Relaxed structures: Fm-3m Pt(100) on Fm-3m La(100)

9 cells of Pt(100) on 5 of La(100), with [01-1] along [01-3]; the film is strained by −0.5% and −0.5% in the plane and +0.9% along its normal. The learned potential PET-MAD placed the film on the substrate, for up to three pairs of terminations. DFT then relaxed up to 6 Å on each side of the interface, with the rest of the substrate held and the rest of the film rigid, and the same atoms of each slab alone.

The interface (La25Pt54), relaxed in r2SCAN+rVV10:
79
Lattice="3.7156 7.4313 0 -7.4313 3.7156 0 0 0 35.84" pbc="T T F"
La -3.711 3.695 6.602
La 0.005 3.695 6.602
La -3.711 7.411 6.602
La 0.004 7.411 6.602
La -3.711 11.127 6.602
La -1.851 1.846 8.95
La -5.566 5.562 8.95
La -1.851 5.562 8.95
La 1.865 5.562 8.95
La -1.851 9.277 8.95
La 0 0 11.668
La -3.716 3.716 11.668
La 0 3.716 11.668
La -3.716 7.431 11.668
La 0 7.431 11.668
La -1.882 5.518 14.15
La 1.8 5.596 14.149
La -1.858 9.287 14.142
La -1.801 1.835 14.158
La -5.551 5.631 14.156
La 0.009 3.716 17.285
La -4.184 3.933 17.291
La 3.461 6.977 17.284
La -3.285 7.197 17.278
La 0.198 7.875 17.285
Pt -1.272 1.286 19.298
Pt -2.472 4.93 19.311
Pt 1.167 6.118 19.29
Pt -5.072 6.206 19.276
Pt -3.732 2.422 19.546
Pt -6.199 3.746 19.539
Pt -1.328 7.383 19.535
Pt -3.812 8.698 19.526
Pt -0.061 3.704 19.865
Pt -4.353 4.363 21.524
Pt -3.187 6.768 21.518
Pt 3.008 6.835 21.518
Pt 0.603 8.001 21.524
Pt -1.914 9.277 21.523
Pt 0.596 1.796 21.59
Pt -1.965 3.054 21.595
Pt 1.855 4.351 21.587
Pt -0.701 5.615 21.593
Pt -3.781 2.452 23.532
Pt -6.233 3.693 23.529
Pt -0.055 3.704 23.533
Pt -1.306 7.431 23.53
Pt -3.759 8.671 23.528
Pt -1.289 1.223 23.555
Pt -2.534 4.941 23.555
Pt -5.006 6.185 23.555
Pt 1.183 6.182 23.555
Pt 0.565 1.846 25.498
Pt -1.912 3.084 25.498
Pt -4.389 4.323 25.498
Pt 1.804 4.323 25.498
Pt -0.674 5.562 25.498
Pt -3.151 6.8 25.498
Pt 3.042 6.8 25.498
Pt 0.565 8.039 25.498
Pt -1.912 9.277 25.498
Pt -1.292 1.227 27.473
Pt -3.769 2.465 27.473
Pt -6.247 3.704 27.473
Pt -0.054 3.704 27.473
Pt -2.531 4.942 27.473
Pt -5.008 6.181 27.473
Pt 1.185 6.181 27.473
Pt -1.292 7.42 27.473
Pt -3.769 8.658 27.473
Pt 0.566 1.847 29.4
Pt -1.911 3.086 29.4
Pt -4.388 4.325 29.4
Pt 1.805 4.325 29.4
Pt -0.673 5.563 29.4
Pt -3.15 6.802 29.4
Pt 3.043 6.802 29.4
Pt 0.566 8.04 29.4
Pt -1.911 9.279 29.4

The strained slab of Fm-3m Pt(100) alone (Pt54), relaxed in r2SCAN+rVV10:
54
Lattice="3.7156 7.4313 0 -7.4313 3.7156 0 0 0 23.04" pbc="T T F"
Pt -1.343 1.216 6.636
Pt -3.82 2.455 6.635
Pt -6.297 3.693 6.635
Pt -0.105 3.693 6.635
Pt -2.581 4.932 6.635
Pt -5.059 6.17 6.635
Pt 1.134 6.17 6.636
Pt -1.343 7.409 6.636
Pt -3.82 8.648 6.636
Pt 0.515 1.835 8.577
Pt -1.962 3.074 8.577
Pt -4.439 4.312 8.577
Pt 1.753 4.312 8.577
Pt -0.724 5.551 8.577
Pt -3.201 6.79 8.577
Pt 2.992 6.79 8.577
Pt 0.515 8.028 8.577
Pt -1.962 9.267 8.577
Pt -1.343 1.215 10.541
Pt -3.82 2.453 10.541
Pt -6.297 3.692 10.541
Pt -0.105 3.692 10.541
Pt -2.582 4.93 10.541
Pt -5.059 6.169 10.541
Pt 1.134 6.169 10.541
Pt -1.344 7.407 10.541
Pt -3.82 8.646 10.541
Pt 0.514 1.833 12.504
Pt -1.963 3.071 12.504
Pt -4.44 4.31 12.504
Pt 1.753 4.31 12.504
Pt -0.724 5.548 12.504
Pt -3.201 6.787 12.504
Pt 2.991 6.787 12.504
Pt 0.514 8.025 12.504
Pt -1.963 9.264 12.504
Pt -1.343 1.214 14.479
Pt -3.82 2.452 14.479
Pt -6.297 3.691 14.479
Pt -0.104 3.691 14.479
Pt -2.581 4.929 14.479
Pt -5.059 6.168 14.479
Pt 1.134 6.168 14.479
Pt -1.343 7.406 14.479
Pt -3.82 8.645 14.479
Pt 0.515 1.834 16.406
Pt -1.962 3.073 16.406
Pt -4.439 4.311 16.406
Pt 1.754 4.311 16.406
Pt -0.723 5.55 16.406
Pt -3.2 6.788 16.406
Pt 2.992 6.788 16.406
Pt 0.515 8.027 16.406
Pt -1.962 9.266 16.406
